Relaxed structures: P42/n Ag4SiO4(101) on P21/c Ba2Bi2O5(10-1)

1 cell of Ag4SiO4(101) on 1 of Ba2Bi2O5(10-1), with [010] along [010]; the film is strained by +2.0% and −1.5% in the plane and −0.5% along its normal. The learned potential PET-MAD placed the film on the substrate, for up to three pairs of terminations. DFT then relaxed up to 6 Å on each side of the interface, with the rest of the substrate held and the rest of the film rigid, and the same atoms of each slab alone.

The interface (48 Ag, 16 Ba, 16 Bi, 88 O and 12 Si atoms), relaxed in r2SCAN+rVV10:
180
Lattice="7.5427 0 0 0 8.6203 0 0 0 57.6" pbc="T T F"
Ba 0.66 6.762 7.247
O 1.459 0.677 7.364
Bi 2.479 2.457 7.476
O 2.978 6.426 7.765
O 0.318 3.999 7.866
O 4.264 1.748 8.34
Bi 4.588 5.367 8.4
Ba 6.76 1.452 8.599
O 5.864 7.023 8.582
O 1.994 2.577 9.61
Ba 3.182 8.35 9.562
Bi 0.833 4.322 9.91
O 0.628 8.157 10.071
O 3.927 5.553 10.4
O 6.839 3.179 10.711
Bi 6.623 7.065 10.886
Ba 4.309 2.9 11.14
O 5.502 0.195 11.166
Ba 0.582 1.342 12.245
O 1.77 4.078 12.205
Bi 2.849 5.858 12.477
O 3.107 1.109 12.629
O 0 7.272 12.964
O 4.436 4.816 13.299
Bi 4.694 0.066 13.45
O 5.773 1.847 13.723
Ba 6.961 4.582 13.682
O 2.001 5.739 14.745
Ba 3.19 3.003 14.785
Bi 0.923 7.52 15.017
O 0.665 2.77 15.169
O 3.771 0.313 15.504
O 6.878 6.477 15.838
Bi 6.62 1.727 15.99
Ba 4.353 6.244 16.222
O 5.541 3.508 16.262
Ba 0.582 4.665 17.325
O 1.77 7.401 17.285
Bi 2.849 0.561 17.557
O 3.107 4.432 17.709
O 0 1.975 18.043
O 4.436 8.138 18.378
Bi 4.694 3.389 18.53
O 5.773 5.169 18.802
Ba 6.961 7.905 18.762
O 2.001 0.442 19.824
Ba 3.19 6.326 19.865
Bi 0.923 2.222 20.096
O 0.665 6.093 20.248
O 3.771 3.636 20.583
O 6.878 1.179 20.918
Bi 6.62 5.05 21.07
Ba 4.331 0.904 21.327
O 5.569 6.823 21.356
O 1.739 2.09 22.31
Ba 0.608 7.996 22.4
Bi 2.849 3.813 22.666
O 3.145 7.668 22.808
O 0.065 5.376 23.131
O 4.354 2.678 23.515
Bi 4.638 6.537 23.666
Ba 6.95 2.579 23.808
O 5.74 8.265 24.162
O 0.672 0.578 24.911
O 1.951 3.834 24.871
Ba 3.154 0.775 25.131
Bi 0.764 5.528 25.148
O 3.595 6.643 25.6
O 6.755 4.298 25.742
Bi 6.717 8.49 26.108
Ba 4.24 3.954 26.343
O 5.637 1.61 26.359
Ag 0.626 3.11 27.066
Ag 4.531 7.067 27.433
O 2.455 1.992 27.453
O 0.457 5.545 28.059
Ag 6.024 2.296 28.527
O 5.439 4.745 28.532
Ag 1.909 6.907 28.617
Si 2.776 1.465 28.95
O 3.248 8.5 28.924
Si 6.688 5.683 29.029
O 6.082 7.217 29.049
Ag 7.415 0.141 29.581
O 3.978 2.37 29.566
O 1.469 1.506 29.952
Ag 3.838 4.817 29.957
Ag 0.455 3.285 30.364
O 7.154 5.224 30.543
Ag 4.185 7.809 30.727
Ag 5.198 1.96 31.26
O 2.377 4.553 31.482
Ag 1.519 6.501 31.622
O 0.327 8.225 31.94
Ag 5.81 4.933 32.158
Ag 1.99 0.867 32.412
O 5.351 7.399 32.45
O 3.337 2.442 32.841
Si 2.836 3.994 32.95
Si 6.604 8.309 32.971
O 6.099 1.239 33.084
Ag 7.444 2.822 33.475
O 4.108 4.879 33.472
Ag 3.664 7.351 33.794
O 1.571 4.07 33.986
Ag 0.386 5.795 34.342
O 7.098 7.763 34.433
Ag 4.159 1.712 34.677
Ag 5.284 4.437 35.181
O 2.347 7.013 35.423
Ag 1.514 0.355 35.514
O 0.326 2.078 35.865
Ag 5.763 7.415 36.044
O 5.338 1.257 36.38
Ag 1.983 3.333 36.377
O 3.337 4.904 36.772
Si 6.604 2.151 36.902
Si 2.836 6.456 36.881
O 6.099 3.7 37.015
Ag 7.444 5.284 37.406
O 4.108 7.341 37.403
Ag 3.664 1.192 37.725
O 1.571 6.532 37.917
Ag 0.386 8.257 38.273
O 7.098 1.604 38.364
Ag 4.159 4.173 38.608
Ag 5.284 6.899 39.112
O 2.347 0.854 39.354
Ag 1.514 2.817 39.445
O 0.326 4.54 39.797
Ag 5.763 1.256 39.975
O 5.338 3.719 40.311
Ag 1.983 5.794 40.308
O 3.337 7.366 40.703
Si 2.836 0.297 40.812
Si 6.604 4.612 40.833
O 6.099 6.162 40.946
O 4.108 1.182 41.334
Ag 7.444 7.746 41.337
Ag 3.664 3.654 41.656
O 1.571 0.374 41.848
Ag 0.386 2.098 42.204
O 7.098 4.066 42.295
Ag 4.159 6.635 42.539
Ag 5.284 0.74 43.043
O 2.347 3.316 43.285
Ag 1.514 5.279 43.376
O 0.326 7.002 43.727
Ag 5.763 3.718 43.906
O 5.338 6.181 44.242
Ag 1.983 8.256 44.239
O 3.337 1.207 44.634
Si 2.836 2.759 44.743
Si 6.604 7.074 44.764
O 6.099 0.004 44.877
Ag 7.445 1.592 45.271
O 4.116 3.623 45.297
Ag 3.603 6.074 45.562
O 1.558 2.858 45.749
Ag 0.398 4.577 46.103
O 7.059 6.512 46.229
Ag 4.262 0.571 46.484
Ag 5.212 3.28 47.149
Ag 1.402 7.755 47.211
O 2.329 5.823 47.275
O 0.336 0.923 47.628
Ag 5.508 6.378 47.674
Ag 2.01 2.161 48.133
O 5.364 0.179 48.262
O 3.326 3.708 48.645
Si 2.837 5.231 48.737
Si 6.686 0.994 48.792
O 6.277 2.585 48.915
Ag 3.271 8.466 49.115
Ag 0.131 4.011 49.317
O 4.028 6.235 49.289
O 1.584 5.405 49.809
Ag 0.69 7.259 49.98
O 7.222 0.361 50.178
Ag 5.914 5.881 50.332

The strained slab of P42/n Ag4SiO4(101) alone (48 Ag, 48 O and 12 Si atoms), relaxed in r2SCAN+rVV10:
108
Lattice="7.5427 0 0 0 8.6203 0 0 0 35.84" pbc="T T F"
O 2.167 1.992 6.533
Ag 4.301 6.856 6.657
Ag 1.225 3.767 6.76
O 0.338 5.625 6.971
O 5.357 4.934 7.385
Ag 6.147 2.705 7.544
Ag 1.731 7.039 7.551
O 3.196 8.49 7.84
Si 2.755 1.473 7.931
Si 6.614 5.796 8.008
O 6.155 7.354 8.083
O 4.082 2.301 8.418
Ag 7.379 0.371 8.629
Ag 3.72 4.755 8.794
O 1.608 1.511 9.129
Ag 0.473 3.267 9.539
O 7.08 5.21 9.474
Ag 4.173 7.803 9.667
Ag 5.18 1.929 10.214
O 2.377 4.553 10.456
Ag 1.494 6.486 10.594
O 0.319 8.201 10.932
Ag 5.737 4.935 11.081
O 5.327 7.408 11.421
Ag 1.999 0.816 11.456
O 3.324 2.437 11.82
Si 2.823 3.988 11.929
Si 6.591 8.303 11.95
O 6.086 1.233 12.062
Ag 7.432 2.816 12.454
O 4.095 4.873 12.451
Ag 3.651 7.345 12.773
O 1.558 4.065 12.964
Ag 0.373 5.79 13.32
O 7.085 7.757 13.412
Ag 4.146 1.706 13.656
Ag 5.272 4.431 14.16
O 2.334 7.007 14.402
Ag 1.502 0.35 14.493
O 0.313 2.072 14.844
Ag 5.751 7.409 15.023
O 5.326 1.252 15.359
Ag 1.97 3.327 15.356
O 3.324 4.899 15.751
Si 6.591 2.145 15.881
Si 2.823 6.45 15.86
O 6.086 3.695 15.993
Ag 7.432 5.278 16.385
O 4.095 7.335 16.382
Ag 3.651 1.186 16.704
O 1.558 6.527 16.895
O 7.085 1.599 17.343
Ag 0.373 8.251 17.251
Ag 4.146 4.168 17.587
Ag 5.272 6.893 18.091
O 2.334 0.849 18.333
Ag 1.502 2.812 18.424
O 0.313 4.534 18.775
Ag 5.751 1.25 18.954
O 5.326 3.713 19.29
Ag 1.97 5.789 19.287
O 3.324 7.36 19.682
Si 2.823 0.292 19.791
Si 6.591 4.607 19.812
O 6.086 6.157 19.924
O 4.095 1.177 20.313
Ag 7.432 7.74 20.316
Ag 3.651 3.648 20.635
O 1.558 0.368 20.826
Ag 0.373 2.093 21.182
O 7.085 4.06 21.274
Ag 4.146 6.629 21.518
Ag 5.272 0.734 22.022
O 2.334 3.311 22.264
Ag 1.502 5.273 22.355
O 0.313 6.996 22.706
Ag 5.751 3.712 22.885
O 5.326 6.175 23.221
Ag 1.97 8.251 23.218
O 3.324 1.202 23.613
Si 2.823 2.753 23.722
Si 6.591 7.068 23.742
O 6.086 8.618 23.855
Ag 7.433 1.586 24.25
O 4.103 3.617 24.276
Ag 3.59 6.069 24.541
O 1.545 2.852 24.728
Ag 0.385 4.571 25.082
O 7.046 6.506 25.208
Ag 4.249 0.566 25.463
Ag 5.199 3.274 26.128
Ag 1.389 7.749 26.19
O 2.316 5.817 26.254
O 0.323 0.917 26.607
Ag 5.495 6.372 26.653
Ag 1.997 2.155 27.112
O 5.351 0.174 27.241
O 3.313 3.702 27.624
Si 2.824 5.225 27.716
Si 6.673 0.988 27.77
O 6.264 2.579 27.894
Ag 3.259 8.461 28.093
Ag 0.118 4.005 28.296
O 4.016 6.229 28.268
O 1.571 5.399 28.787
Ag 0.677 7.253 28.959
O 7.209 0.355 29.157
Ag 5.901 5.875 29.311

The interface (48 Ag, 16 Ba, 16 Bi, 88 O and 12 Si atoms), relaxed in r2SCAN+rVV10:
180
Lattice="7.5427 0 0 0 8.6203 0 0 0 56" pbc="T T F"
Ba 0.66 6.762 6.537
O 1.459 0.677 6.654
Bi 2.479 2.457 6.766
O 2.978 6.426 7.055
O 0.318 3.999 7.156
O 4.264 1.748 7.63
Bi 4.588 5.367 7.691
Ba 6.76 1.452 7.889
O 5.864 7.023 7.872
O 1.994 2.577 8.9
Ba 3.182 8.35 8.852
Bi 0.833 4.322 9.2
O 0.628 8.157 9.361
O 3.927 5.553 9.69
O 6.839 3.179 10.002
Bi 6.623 7.065 10.176
Ba 4.309 2.9 10.43
O 5.502 0.195 10.456
Ba 0.582 1.342 11.536
O 1.77 4.078 11.495
Bi 2.849 5.858 11.767
O 3.107 1.109 11.919
O 0 7.272 12.254
O 4.436 4.816 12.589
Bi 4.694 0.066 12.741
O 5.773 1.847 13.013
Ba 6.961 4.582 12.972
O 2.001 5.739 14.035
Ba 3.19 3.003 14.075
Bi 0.923 7.52 14.307
O 0.665 2.77 14.459
O 3.771 0.313 14.794
O 6.878 6.477 15.129
Bi 6.62 1.727 15.28
Ba 4.353 6.244 15.512
O 5.541 3.508 15.553
Ba 0.582 4.665 16.615
O 1.77 7.401 16.575
Bi 2.849 0.561 16.847
O 3.107 4.432 16.999
O 0 1.975 17.334
O 4.436 8.138 17.668
Bi 4.694 3.389 17.82
O 5.773 5.169 18.092
Ba 6.961 7.905 18.052
O 2.001 0.442 19.115
Ba 3.19 6.326 19.155
Bi 0.923 2.222 19.387
O 0.665 6.093 19.538
O 3.771 3.636 19.873
O 6.878 1.179 20.208
Bi 6.62 5.05 20.36
Ba 4.334 0.896 20.61
O 5.574 6.825 20.656
O 1.747 2.075 21.603
Ba 0.617 7.988 21.683
Bi 2.859 3.796 21.956
O 3.153 7.657 22.11
O 0.081 5.36 22.423
O 4.363 2.659 22.808
Bi 4.648 6.517 22.953
Ba 6.961 2.56 23.094
O 5.755 8.242 23.457
O 0.685 0.558 24.2
O 1.955 3.806 24.175
Ba 3.168 0.745 24.421
Bi 0.772 5.502 24.439
O 3.612 6.614 24.896
O 6.763 4.275 25.035
Bi 6.734 8.464 25.393
O 5.649 1.58 25.647
Ba 4.251 3.917 25.624
Ag 0.641 3.074 26.362
Ag 4.567 7.018 26.72
O 2.461 1.93 26.764
O 0.469 5.463 27.373
Ag 6.035 2.226 27.814
O 5.444 4.666 27.835
Ag 1.925 6.824 27.914
O 3.259 8.418 28.218
Si 2.788 1.385 28.251
Si 6.695 5.599 28.335
O 6.09 7.134 28.36
Ag 7.424 0.061 28.88
O 3.997 2.275 28.876
O 1.484 1.415 29.262
Ag 3.844 4.715 29.256
Ag 0.46 3.19 29.658
O 7.158 5.127 29.847
Ag 4.186 7.697 30.02
Ag 5.218 1.836 30.554
O 2.385 4.424 30.779
Ag 1.537 6.377 30.915
O 0.335 8.094 31.236
Ag 5.817 4.804 31.455
Ag 2.001 0.732 31.705
O 5.356 7.268 31.744
O 3.345 2.309 32.136
Si 2.844 3.861 32.245
Si 6.611 8.176 32.265
O 6.106 1.105 32.378
Ag 7.452 2.689 32.77
O 4.116 4.746 32.767
Ag 3.671 7.217 33.089
O 1.579 3.937 33.28
Ag 0.394 5.662 33.636
O 7.105 7.63 33.727
Ag 4.166 1.578 33.971
Ag 5.292 4.304 34.475
O 2.354 6.88 34.718
Ag 1.522 0.222 34.808
O 0.333 1.945 35.16
Ag 5.771 7.281 35.339
O 5.346 1.124 35.674
Ag 1.99 3.199 35.672
O 3.345 4.771 36.067
Si 6.611 2.017 36.196
Si 2.844 6.323 36.176
O 6.106 3.567 36.309
Ag 7.452 5.151 36.701
O 4.116 7.208 36.698
Ag 3.671 1.059 37.02
O 1.579 6.399 37.211
Ag 0.394 8.124 37.567
O 7.105 1.471 37.658
Ag 4.166 4.04 37.902
Ag 5.292 6.765 38.407
O 2.354 0.721 38.648
Ag 1.522 2.684 38.739
O 0.333 4.406 39.091
Ag 5.771 1.123 39.27
O 5.346 3.586 39.605
Ag 1.99 5.661 39.603
O 3.345 7.233 39.998
Si 2.844 0.164 40.107
Si 6.611 4.479 40.127
O 6.106 6.029 40.24
O 4.116 1.049 40.629
Ag 7.452 7.612 40.632
Ag 3.671 3.521 40.951
O 1.579 0.24 41.142
Ag 0.394 1.965 41.498
O 7.105 3.933 41.589
Ag 4.166 6.502 41.833
Ag 5.292 0.607 42.337
O 2.354 3.183 42.58
Ag 1.522 5.146 42.67
O 0.333 6.868 43.022
Ag 5.771 3.584 43.201
O 5.346 6.048 43.536
Ag 1.99 8.123 43.534
O 3.345 1.074 43.929
Si 2.844 2.626 44.038
Si 6.611 6.941 44.058
O 6.106 8.491 44.171
Ag 7.449 1.478 44.498
O 4.118 3.503 44.57
Ag 3.696 5.971 44.917
O 1.565 2.727 45.042
Ag 0.414 4.456 45.406
O 7.057 6.386 45.532
Ag 4.267 0.426 45.801
Ag 5.335 3.197 46.323
Ag 1.426 7.614 46.437
O 2.343 5.665 46.518
O 0.29 0.771 46.807
Ag 5.696 6.142 47.148
Ag 2.003 1.964 47.344
O 5.355 0.056 47.619
O 3.31 3.566 47.851
Si 6.738 0.844 48.039
Si 2.875 5.129 47.997
O 6.286 2.444 48.161
Ag 3.268 8.15 48.434
Ag 0.088 3.98 48.477
O 4.12 6.014 48.531
O 1.608 5.283 49.041
Ag 4.236 2.037 49.155
Ag 0.725 7.145 49.227
O 7.354 0.317 49.42

The strained slab of P42/n Ag4SiO4(101) alone (48 Ag, 48 O and 12 Si atoms), relaxed in r2SCAN+rVV10:
108
Lattice="7.5427 0 0 0 8.6203 0 0 0 35.84" pbc="T T F"
O 2.191 1.804 6.636
Ag 4.326 6.671 6.759
Ag 1.249 3.58 6.864
O 0.362 5.438 7.075
O 5.381 4.748 7.487
Ag 6.171 2.518 7.647
Ag 1.756 6.851 7.655
O 3.221 8.303 7.943
Si 2.779 1.286 8.035
Si 6.638 5.609 8.111
O 6.18 7.168 8.186
O 4.106 2.115 8.521
Ag 7.403 0.184 8.732
Ag 3.743 4.569 8.896
O 1.632 1.324 9.233
Ag 0.496 3.079 9.643
O 7.103 5.023 9.577
Ag 4.197 7.615 9.77
Ag 5.204 1.742 10.317
O 2.401 4.364 10.559
Ag 1.518 6.298 10.697
O 0.343 8.013 11.035
Ag 5.76 4.747 11.184
O 5.35 7.22 11.524
Ag 2.023 0.628 11.56
O 3.348 2.249 11.923
Si 2.847 3.8 12.032
Si 6.614 8.115 12.053
O 6.11 1.045 12.165
Ag 7.455 2.628 12.557
O 4.119 4.685 12.554
Ag 3.675 7.157 12.876
O 1.582 3.877 13.068
Ag 0.397 5.601 13.423
O 7.109 7.569 13.515
Ag 4.169 1.518 13.759
Ag 5.295 4.243 14.263
O 2.357 6.819 14.505
Ag 1.525 0.162 14.596
O 0.336 1.884 14.947
Ag 5.774 7.221 15.126
O 5.349 1.063 15.462
Ag 1.993 3.139 15.459
O 3.348 4.71 15.854
Si 6.614 1.957 15.984
Si 2.847 6.262 15.963
O 6.11 3.507 16.096
Ag 7.455 5.09 16.488
O 4.119 7.147 16.485
Ag 3.675 0.998 16.807
O 1.582 6.338 16.998
O 7.109 1.41 17.446
Ag 0.397 8.063 17.354
Ag 4.169 3.98 17.69
Ag 5.295 6.705 18.194
O 2.357 0.661 18.436
Ag 1.525 2.623 18.527
O 0.336 4.346 18.878
Ag 5.774 1.062 19.057
O 5.349 3.525 19.393
Ag 1.993 5.601 19.39
O 3.348 7.172 19.785
Si 2.847 0.103 19.894
Si 6.614 4.419 19.915
O 6.11 5.968 20.027
O 4.119 0.989 20.416
Ag 7.455 7.552 20.419
Ag 3.675 3.46 20.738
O 1.582 0.18 20.93
Ag 0.397 1.905 21.285
O 7.109 3.872 21.377
Ag 4.169 6.441 21.621
Ag 5.295 0.546 22.125
O 2.357 3.122 22.367
Ag 1.525 5.085 22.458
O 0.336 6.808 22.809
Ag 5.774 3.524 22.988
O 5.349 5.987 23.324
Ag 1.993 8.062 23.321
O 3.348 1.014 23.716
Si 2.847 2.565 23.825
Si 6.614 6.88 23.846
O 6.11 8.43 23.959
Ag 7.453 1.417 24.286
O 4.121 3.442 24.357
Ag 3.7 5.91 24.705
O 1.569 2.666 24.83
Ag 0.417 4.395 25.194
O 7.061 6.325 25.319
Ag 4.271 0.366 25.588
Ag 5.339 3.136 26.11
Ag 1.43 7.553 26.225
O 2.346 5.604 26.305
O 0.293 0.711 26.594
Ag 5.7 6.082 26.935
Ag 2.007 1.904 27.131
O 5.358 8.616 27.406
O 3.313 3.506 27.638
Si 6.742 0.783 27.826
Si 2.878 5.069 27.785
O 6.289 2.384 27.948
Ag 3.271 8.089 28.221
Ag 0.092 3.92 28.264
O 4.124 5.953 28.319
O 1.611 5.223 28.829
Ag 4.239 1.976 28.942
Ag 0.728 7.084 29.014
O 7.357 0.256 29.207
